Relaxed surfaces of Li2N3Ga3H2 (R3m)

Miller indices refer to the conventional cell with roughly a = 3.1 Å, c = 35.4 Å. A slab's termination, or an adsorbate's site, needn't be the most stable one. Unless it was free, the lattice is the bulk crystal's, which may come from another functional.

A (0001) slab (6 Ga, 4 H, 4 Li and 6 N atoms), relaxed in r2SCAN with the first 6 atoms held:
20
Lattice="3.1458 0 0 0 5.4487 0 0 0 26.4757" pbc="T T F"
Ga 1.573 0.908 11.325
Ga 0 3.632 11.325
N 1.573 0.908 13.3
N 0 3.632 13.3
Ga 0 0 13.922
Ga 1.573 2.724 13.922
Li 0 5.331 7.458
H 1.573 0.695 7.923
H 0 3.729 8.228
Li 0 2.018 9.128
Li 1.573 4.387 9.243
N 0 0 10.73
N 1.573 2.722 10.694
N 1.573 2.733 15.943
N 0 5.44 15.981
Ga 1.573 0.914 16.482
Ga 0 3.627 16.575
H 1.573 0.994 18.242
H 0 3.549 18.23
Li 0 1.8 18.681

A (0001) slab (3 Ga, 2 H, 2 Li and 3 N atoms), relaxed in r2SCAN with the first 4 atoms held:
10
Lattice="3.1458 0 0 -1.5729 2.7244 0 0 0 25.2009" pbc="T T F"
N 0 0 10.615
Ga 1.573 0.908 11.325
N 1.573 0.908 13.3
Ga 0 0 13.922
Li 0 0 7.152
H 1.573 0.908 7.576
Li 0 1.816 9.51
N 0 0 15.832
Ga 1.573 0.908 16.621
H 1.573 0.908 18.159

A (0001) slab (9 Ga, 6 H, 6 Li and 9 N atoms), relaxed in r2SCAN with the first 15 atoms held:
30
Lattice="5.4487 0 0 2.7244 4.7187 0 0 0 26.4757" pbc="T T F"
Li 0 0 10.625
Li 2.724 1.573 10.625
Li 5.449 3.146 10.625
N 3.632 0 11.89
N 0.908 1.573 11.89
N 3.632 3.146 11.89
Ga 1.816 0 12.6
Ga 4.541 1.573 12.6
Ga 1.816 3.146 12.6
N 1.816 0 14.574
N 4.541 1.573 14.574
N 1.816 3.146 14.574
Ga 3.632 0 15.197
Ga 0.908 1.573 15.197
Ga 3.632 3.146 15.197
H 0 0 7.296
Li 3.874 0 8.33
Li 0.787 1.363 8.33
Li 3.511 3.355 8.33
H 1.932 0 9.147
H 4.483 1.673 9.147
H 1.758 3.045 9.146
N 3.621 0.02 17.181
N 0.897 1.553 17.181
N 3.656 3.146 17.181
Ga 1.816 3.146 17.482
Ga 1.816 0 17.944
Ga 4.541 1.573 17.944
H 4.54 1.573 19.493
H 4.541 4.718 19.493
